Relaxed structures: amorphous Ge32S68

A learned potential made each cell by melting and quenching, and DFT then relaxed it at 0 K.

A cell of the glass, with its volume free (Ge32S68), relaxed in r2SCAN+rVV10:
100
Lattice="14.3365 0 0 0 14.3365 0 0 0 14.3365" pbc="T T T"
S 1.213 7.525 0.132
Ge 2.562 9.316 0.095
S 9.742 13.029 0.135
S 12.946 5.328 0.985
S 13.2 12.43 0.956
Ge 0.952 11.782 1.059
Ge 10.922 6.284 1.263
Ge 8.837 12.999 2.143
S 2.024 10.003 2.277
S 6.898 14.118 2.268
S 9.355 5.249 2.448
Ge 1.471 7.75 2.355
S 10.961 8.21 2.36
S 1.765 13.349 2.401
S 4.882 3.988 2.5
S 1.373 4.064 2.614
S 13.445 1.474 2.682
S 7.159 8.059 2.754
Ge 13.876 13.645 2.765
S 3.537 7.185 2.912
Ge 13.831 5.225 3.025
S 9.059 11.062 3.246
S 5.211 11.151 3.199
S 10.07 0.117 3.321
Ge 9.17 7.278 3.423
Ge 3.191 5.055 3.483
Ge 7.106 10.075 3.722
S 14.29 7.259 3.871
Ge 8.028 0.663 3.988
S 12.833 12.369 4.23
S 7.926 2.85 4.333
Ge 5.73 3.149 4.406
S 12.379 4.304 4.434
S 4.583 1.253 4.576
Ge 13.284 2.305 4.787
Ge 4.826 11.004 5.411
S 9.29 7.274 5.59
S 2.916 9.846 5.635
S 3.337 4.753 5.707
Ge 11.332 8.485 5.846
S 7.661 13.731 5.801
S 5.376 4.824 5.864
S 6.746 9.993 5.933
S 11.76 1.266 5.989
S 0.767 2.57 6.043
Ge 12.682 13.568 6.104
Ge 5.629 0.147 6.221
S 4.183 12.827 6.564
S 0.421 13.445 6.897
S 12.568 6.708 6.984
S 13.893 10.132 7.131
S 11.06 12.623 7.215
S 5.668 1.809 7.712
S 1.672 7.302 7.696
Ge 0.498 1.147 7.771
Ge 2.903 9.147 7.764
S 10.416 9.333 7.893
Ge 13.916 8.059 8.02
Ge 11.989 10.811 8.122
S 4.948 8.47 8.304
S 9.266 0.83 8.714
S 2.505 1.232 8.737
S 2.36 10.887 9.112
S 6.556 11.667 9.085
Ge 7.224 1.53 9.258
S 13.266 1.03 9.353
S 0.483 4.339 9.462
S 11.286 4.076 9.605
S 4.044 4.273 9.923
Ge 5.433 9.936 9.89
Ge 2.199 3.021 10.01
S 7.785 3.557 10.026
Ge 9.771 2.527 10.131
S 12.498 11.398 10.213
Ge 13.161 3.072 10.267
S 13.871 7.987 10.284
S 10.168 8.559 10.823
S 3.503 10.634 10.804
Ge 12.264 9.338 10.997
Ge 7.12 12.721 10.991
S 6.402 0.474 11.052
S 9.283 12.194 11.224
S 6.655 8.756 11.325
S 3.067 7.459 11.498
Ge 3.668 5.317 11.859
S 10.206 1.493 12.077
S 2.112 2.38 12.158
S 13.197 2.684 12.502
Ge 5.015 7.834 12.513
S 11.236 3.007 12.99
S 2.006 4.273 12.958
S 5.555 5.728 13.003
Ge 10.332 8.527 13.031
S 6.389 12.037 12.992
S 12.352 9.477 13.243
Ge 8.58 11.574 13.248
S 1.746 11.148 13.43
S 10.26 6.36 13.476
S 8.676 9.53 14.131
S 4.747 9.147 14.329

A cell of the glass, with its volume free (Ge32S68), relaxed in r2SCAN+rVV10:
100
Lattice="14.1318 0 0 0 14.1318 0 0 0 14.1318" pbc="T T T"
S 6.415 2.147 0.009
S 13.375 4.44 0.212
Ge 6.116 7.429 0.154
S 3.06 3.074 0.305
S 3.009 13.522 0.408
S 9.487 0.163 0.577
S 8.269 7.799 0.61
S 5.651 5.359 0.839
S 1.196 9.118 1.155
S 6.726 11.669 1.189
S 4.752 8.659 1.418
Ge 8.714 12.557 1.704
S 9.237 4.226 1.789
S 10.29 10.963 1.841
S 4.051 0.144 2.013
Ge 14.094 3.668 2.211
Ge 8.635 6.336 2.25
Ge 2.945 2.053 2.297
S 0.767 1.619 2.565
S 1.371 5.264 2.914
S 10.594 6.95 3.18
Ge 10.653 4.729 3.446
Ge 6.738 11.469 3.435
S 12.33 3.295 3.579
S 6.944 6.179 3.742
S 7.734 9.526 3.795
S 8.222 13.104 3.819
S 4.016 3.083 3.952
S 2.247 9.364 4.397
S 4.796 11.889 4.392
S 1.106 11.054 4.528
Ge 2.309 4.304 4.747
S 13.256 6.133 5.441
S 9.748 4.392 5.513
S 12.072 9.408 5.536
Ge 4.012 10.107 5.519
Ge 8.083 5.863 5.623
S 0.992 2.994 5.918
Ge 7.223 9.182 5.922
S 5.203 8.301 6.016
S 3.195 5.896 6.066
Ge 13.903 10.453 6.277
S 8.723 7.728 6.702
Ge 13.851 4.564 6.866
S 6.557 4.772 6.926
Ge 12.832 7.805 6.911
S 8.373 1.425 6.992
S 7.379 11.136 7.003
S 13.582 12.324 7.417
S 12.12 3.369 7.526
S 0.641 8.799 7.476
S 3.441 11.022 7.483
Ge 7.886 3.363 7.964
S 5.286 13.881 8.04
Ge 5.485 11.634 8.105
Ge 2.757 5.358 8.233
S 11.605 7.062 8.535
S 10.432 10.601 8.548
S 3.606 3.33 8.615
Ge 7.291 0.416 8.676
S 0.594 5.49 8.705
S 11.434 0.568 9.072
Ge 12.339 11.518 9.13
S 0.699 1.285 9.195
S 9.529 4.241 9.2
Ge 12.858 2.27 9.316
S 3.764 7.03 9.414
S 8.606 13.015 9.529
S 6.696 2.445 9.78
Ge 10.969 8.832 10.066
Ge 2.248 2.51 10.205
S 5.526 10.912 10.211
S 13.08 9.898 10.397
S 12.161 13.363 10.451
Ge 8.578 3.266 10.937
Ge 7.281 11.994 11.043
S 12.302 3.422 11.179
S 3.527 1.036 11.314
S 4.91 4.341 11.537
S 1.615 4.122 11.599
Ge 4.243 6.477 11.561
S 9.555 1.515 11.833
S 1.385 10.092 11.793
S 8.484 10.405 12.042
S 5.965 7.819 12.088
S 10.195 11.586 12.182
S 8.289 4.886 12.414
S 6.411 13.55 12.387
Ge 14.001 3.158 12.602
S 3.209 10.419 12.745
S 0.299 1.042 13.032
S 2.612 6.746 13.073
Ge 7.958 0.801 13.215
Ge 6.344 4.178 13.235
Ge 2.529 1.219 13.305
Ge 0.003 10.022 13.6
S 12.21 8.851 13.699
Ge 11.32 10.884 14.006
S 13.233 12.038 14.028
Ge 3.033 8.694 14.113

A cell of the glass, with its volume free (Ge32S68), relaxed in r2SCAN+rVV10:
100
Lattice="14.1411 0 0 0 14.1411 0 0 0 14.1411" pbc="T T T"
S 7.855 1.427 0.02
S 13.125 5.986 0.053
S 5.057 6.126 0.172
S 4.821 0.492 0.4
S 14.138 14.013 0.532
S 11.33 11.86 0.755
S 2.296 4.576 1.009
Ge 6.922 5.242 1.008
S 6.51 10.682 1.135
S 13.919 9.26 1.342
S 7.835 12.237 1.304
S 2.903 12.022 1.591
Ge 0.269 5.153 1.685
Ge 3.643 6.132 1.92
S 3.113 8.325 1.901
S 6.461 3.443 2.283
S 13.065 3.489 2.348
Ge 3.95 13.876 2.277
S 7.6 6.597 2.648
Ge 1.092 8.322 2.824
S 2.345 1.155 2.984
S 13.779 12.292 3.036
S 11.4 6.471 3.243
S 0.731 6.257 3.575
S 5.598 13.36 3.703
Ge 6.364 5.1 3.78
S 11.121 9.952 3.87
S 4.243 5.719 4.046
Ge 1.013 13.837 3.951
Ge 12.122 4.508 4.113
Ge 10.9 7.904 4.843
S 10.492 13.305 4.841
S 10.48 3.216 4.914
S 0.539 9.069 4.895
Ge 0.314 11.244 4.853
S 13.852 1.115 5.067
S 2.086 12.46 5.362
Ge 5.494 0.36 5.638
S 4.452 2.34 5.648
S 8.801 7.796 5.589
Ge 10.882 11.265 5.632
S 7.275 4.862 5.765
S 13.446 4.427 5.912
Ge 12.281 14.03 5.982
S 7.54 1.123 6.16
Ge 6.395 2.992 6.582
S 12.944 11.831 6.63
Ge 11.723 3.252 6.783
S 11.936 8.008 6.828
S 4.931 12.894 7.087
Ge 9.841 8.558 7.412
S 2.699 9.387 7.392
S 9.607 10.813 7.395
S 11.703 1.169 7.704
S 5.905 7.897 7.937
S 10.939 4.534 8.417
S 0.398 3.339 8.731
S 6.579 3.738 8.678
Ge 3.916 8.298 8.928
Ge 3.911 13.703 8.917
S 3.638 1.77 9.076
S 1.865 12.829 9.058
Ge 2.196 10.654 9.166
S 9.282 7.589 9.301
Ge 12.878 4.545 9.579
S 3.275 6.279 9.592
Ge 7.224 8.424 9.627
S 0.155 9.932 9.697
Ge 5.634 2.195 9.967
S 13.618 6.635 9.961
S 6.73 0.236 10.091
S 7.383 10.587 10.136
S 3.818 9.883 10.502
S 5.162 13.205 10.694
Ge 0.48 2.72 10.951
Ge 1.453 6.206 10.956
S 9.063 2.357 11.138
S 0.958 0.734 11.401
S 12.522 3.431 11.44
S 12.595 12.52 11.446
S 6.511 7.667 11.59
Ge 13.899 10.759 11.724
S 1.907 4.231 11.846
S 5.457 3.273 11.935
S 9.127 12.839 11.998
Ge 7.099 9.751 12.206
S 12.561 9.146 12.54
Ge 7.559 3.042 12.645
S 1.863 7.741 12.584
Ge 9.412 0.787 12.717
S 1.71 11.127 12.759
S 9.045 9.538 13.286
S 3.084 0.667 13.371
S 8.355 4.966 13.494
S 5.582 10.847 13.465
Ge 12.382 13.281 13.525
S 11.417 1.128 13.581
Ge 14.056 7.935 13.657
Ge 9.367 11.65 13.891
Ge 1.867 13.01 13.983

A cell of the glass, with its volume free (Ge32S68), relaxed in r2SCAN+rVV10:
100
Lattice="14.3287 0 0 0 14.3287 0 0 0 14.3287" pbc="T T T"
S 2.604 13.367 0.436
Ge 6.466 8.685 0.53
S 1.947 9.665 0.452
S 7.997 1.101 0.745
S 5.28 3.514 0.847
Ge 5.775 1.34 0.883
S 1.605 2.83 1.019
S 13.992 6.025 0.999
S 5.549 10.674 0.965
S 10.694 4.091 1.195
Ge 1.697 11.614 1.486
S 13.883 12.153 1.83
S 9.63 5.704 1.904
Ge 3.383 3.764 2.009
S 6.683 7.342 2.321
S 3.295 5.967 2.424
Ge 3.154 13.795 2.555
S 7.985 10.605 2.683
S 5.193 0.284 2.793
S 12.367 0.649 3.275
S 2.916 11.723 3.374
Ge 14.148 13.62 3.532
S 11.026 11.62 3.595
S 1.594 0.652 3.654
Ge 7.526 8.739 3.843
S 3.677 3.068 4.098
S 4.11 8.763 4.218
Ge 8.935 11.766 4.296
S 12.833 4.179 4.392
S 8.168 13.83 4.36
Ge 3.959 5.269 4.454
S 6.174 5.565 4.832
S 9.309 7.762 4.838
Ge 12.266 2.09 4.996
S 5.658 9.439 5.116
S 10.098 2.343 5.443
S 14.128 12.41 5.424
Ge 11.964 11.958 5.568
Ge 9.393 0.313 6.055
S 8.347 10.873 6.257
Ge 13.561 4.832 6.403
Ge 9.855 9.251 6.434
S 13.433 7.037 6.483
S 11.968 9.945 6.541
S 13.578 1.325 6.607
Ge 2.812 5.629 6.596
S 1.293 4.002 6.684
S 5.439 12.818 6.788
Ge 6.087 5.761 7.025
S 10.88 13.297 7.004
S 2.459 7.746 7.159
S 2.366 0.43 7.59
S 6.171 7.969 7.636
S 8.061 0.993 7.715
S 8.061 5.136 7.857
S 4.377 4.712 7.95
S 12.149 4.306 8.056
Ge 0.501 7.427 8.213
Ge 3.918 13.371 8.328
Ge 6.834 13.586 8.386
Ge 12.859 2.269 8.528
S 9.839 8.43 8.514
Ge 8.008 7.215 8.664
S 14.135 9.386 8.997
S 2.906 11.483 8.989
S 13.773 13.257 9.14
S 7.873 11.876 9.361
Ge 1.103 0.344 9.452
S 0.691 5.689 9.62
S 11.197 1.375 9.655
S 5.291 0.044 9.787
S 0.355 2.394 9.822
S 11.028 12.188 10.694
Ge 12.339 14.045 10.749
S 7.415 7.227 10.819
S 2.752 8.373 10.955
Ge 0.723 9.349 11.036
Ge 2.524 12.103 11.099
Ge 8.961 12.87 11.061
S 8.483 0.719 11.334
S 8.056 5.306 11.34
S 2.36 14.312 11.276
Ge 1.405 6.66 11.5
S 0.589 11.359 11.909
S 4.341 11.407 12.185
S 14.068 7.86 12.372
S 13.046 0.166 12.68
S 2.407 5.17 12.803
S 13.309 3.688 12.989
S 11.033 6.618 13.044
S 8.127 12.192 13.042
Ge 7.473 14.316 13.199
S 5.268 0.357 13.284
S 7.564 5.216 13.287
S 4.866 7.947 13.488
Ge 3.974 9.982 13.861
S 8.542 8.741 13.999
Ge 0.737 4.474 14.119
Ge 9.143 6.593 14.216
Ge 12.209 5.156 14.261

A cell of the glass, with its volume free (Ge32S68), relaxed in r2SCAN+rVV10:
100
Lattice="14.3702 0 0 0 14.3702 0 0 0 14.3702" pbc="T T T"
S 7.814 7.952 0.109
S 2.017 8.696 0.227
S 11.404 2.137 0.362
Ge 5.621 7.911 0.382
Ge 8.034 10.16 0.424
Ge 13.534 11.462 0.366
S 4.134 2.648 0.572
Ge 12.051 4.262 0.563
S 10.657 5.975 0.63
Ge 10.538 12.464 0.707
S 1.274 12.117 0.767
S 8.901 13.935 0.909
S 4.843 9.754 1.436
S 7.705 3.347 1.601
S 4.881 6.197 1.619
S 13.747 7.552 1.932
Ge 5.775 2.298 2.053
S 12.584 10.615 2.237
S 5.957 0.091 2.405
S 3.929 14.188 2.498
S 12.791 4.31 2.626
Ge 11.819 6.403 2.554
S 8.229 10.539 2.604
S 11.324 12.148 2.772
S 1.187 1.74 2.982
Ge 6.168 9.967 3.212
S 2.098 9.006 3.838
Ge 3.216 1.429 3.904
Ge 0.202 7.801 3.934
S 4.781 3.016 3.962
S 10.757 7.298 4.109
S 5.197 11.6 4.402
S 6.107 8.149 4.47
S 14.025 13.303 4.744
Ge 0.502 0.994 4.964
S 0.618 5.874 5.074
S 8.41 12.473 5.104
S 13.263 9.016 5.319
S 10.75 0.431 5.386
S 13.434 2.595 5.629
S 6.759 5.042 5.697
S 2.543 8.89 5.837
S 2.494 0.981 5.984
Ge 6.647 11.528 6.098
S 7.5 1.616 6.354
Ge 6.826 9.008 6.438
Ge 9.998 13.054 6.534
S 11.7 5.863 6.684
S 11.529 11.453 6.716
Ge 0.547 9.428 6.754
Ge 13.413 12.662 6.804
Ge 12.054 1.4 6.889
Ge 13.893 6.296 6.948
S 8.783 7.974 6.917
Ge 6.671 3.481 7.276
Ge 7.306 6.372 7.436
S 5.783 12.806 7.705
S 4.505 3.222 7.809
S 0.556 11.394 7.846
S 5.637 7.805 7.933
Ge 7.286 0.098 7.984
S 13.175 -0.001 8.228
S 10.736 2.666 8.19
S 14.252 4.235 8.321
S 0.234 7.845 8.356
Ge 11.879 4.543 8.455
S 9.252 13.561 8.559
S 7.737 4.698 8.872
S 3.243 14.364 9.386
Ge 4.617 1.754 9.461
S 6.748 1.155 9.857
S 0.648 4.565 10.204
S 11.607 5.594 10.386
S 12.547 2.238 11.256
S 3.797 2.626 11.348
S 1.373 7.743 11.422
Ge 2.933 0.585 11.537
Ge 13.132 4.362 11.482
S 2.043 11.105 11.667
S 10.016 0.2 11.812
S 0.849 0.167 12.211
S 7.454 12.29 12.208
S 9.325 3.821 12.421
Ge 10.771 2.125 12.609
S 4.879 7.9 12.646
Ge 1.008 9.487 12.763
S 6.296 4.842 12.886
Ge 2.786 7.268 13.07
Ge 1.936 12.78 13.122
S 3.968 13.696 13.08
Ge 8.292 14.14 13.149
S 6.663 1.272 13.157
S 13.257 9.868 13.178
S 2.625 5.097 13.38
S 13.724 4.927 13.505
Ge 7.582 3.224 13.709
S 6.437 11.426 13.754
S 10.029 10.615 13.937
S 12.371 13.217 14.037
Ge 4.596 4.723 14.332

A cell of the glass, with its volume free (Ge32S68), relaxed in r2SCAN+rVV10:
100
Lattice="14.2097 0 0 0 14.2097 0 0 0 14.2097" pbc="T T T"
S 9.509 10.414 0.067
Ge 13.371 13.679 0.214
Ge 4.487 8.789 0.322
Ge 4.658 12.217 0.804
S 7.274 2.516 1.027
Ge 9.325 3.388 1.05
S 13.204 3.501 0.999
Ge 6.202 4.458 0.971
S 4.009 4.333 1.313
S 9.092 5.594 1.537
S 6.722 11.72 1.481
S 0.921 9.778 1.685
S 13.544 0.127 2.331
S 10.186 1.831 2.425
Ge 12.405 2.061 2.484
S 7.28 5.705 2.495
S 4.441 8.799 2.557
S 3.415 12.412 2.639
Ge 2.773 10.257 2.834
S 9.403 9.157 3.614
Ge 0.026 9.775 3.74
S 5.719 0.458 3.762
S 13.139 7.809 3.89
S 9.066 12.953 3.891
S 12.713 11.373 4.049
S 12.994 3.013 4.433
Ge 8.773 10.942 4.818
S 1.93 10.032 4.902
Ge 7.106 13.322 4.883
S 1.144 13.723 4.915
S 6.588 11.18 5.279
Ge 10.257 8.593 5.609
Ge 13.478 12.774 5.623
S 5.318 3.488 5.693
Ge 5.355 1.263 5.821
S 12.381 7.804 5.786
Ge 11.707 2.021 5.949
S 9.489 2.314 5.921
S 1.745 2.878 5.875
S 11.629 13.996 5.859
S 8.858 7.044 6.449
S 2.581 5.919 6.461
Ge 1.844 0.785 6.59
S 10.045 10.577 6.621
S 7.089 0.264 6.807
Ge 3.46 3.887 6.89
S 3.903 0.161 7.1
S 4.675 8.635 7.197
S 13.688 11.443 7.387
S 11.952 2.795 8.049
Ge 9.807 2.102 8.147
Ge 3.039 7.382 8.067
S 9.885 6.776 8.21
S 0.515 0.738 8.362
S 1.294 8.741 8.421
S 4.057 3.284 8.94
Ge 0.403 12.796 8.892
S 7.681 9.804 9.041
S 9.678 0.058 9.089
Ge 5.724 8.749 9.136
S 0.688 4.329 9.151
S 2.487 12.201 9.4
S 8.314 3.074 9.501
S 6.499 6.704 9.627
Ge 8.448 7.786 9.642
Ge 2.274 10.059 9.962
Ge 2.681 4.564 10.123
S 12.104 8.787 10.058
S 3.398 6.646 10.159
S 5.973 0.171 10.254
Ge 8.072 0.99 10.341
S 11.658 5.46 10.645
S 13.177 12.845 10.573
S 4.365 9.654 10.689
Ge 13.669 4.605 10.979
S 11.206 10.332 11.063
S 13.526 2.536 11.721
Ge 12.57 7.243 11.672
S 8.983 7.451 11.796
S 0.992 9.939 11.826
S 6.871 11.522 11.968
S 0.299 6.27 12.204
S 2.758 3.891 12.263
Ge 0.094 11.94 12.277
Ge 6.446 13.678 12.332
S 8.328 0.672 12.54
Ge 10.215 9.105 12.635
S 6.173 5.278 13.087
S 10.218 3.693 13.213
S 1.135 13.648 13.334
Ge 12.142 2.601 13.449
S 11.599 0.457 13.523
Ge 3.982 5.334 13.502
S 3.04 7.355 13.581
S 11.858 7.97 13.626
S 3.644 10.7 13.739
S 6.565 8.455 13.841
S 4.779 14.102 13.789
Ge 7.326 10.557 13.914
S 12.825 11.565 13.923
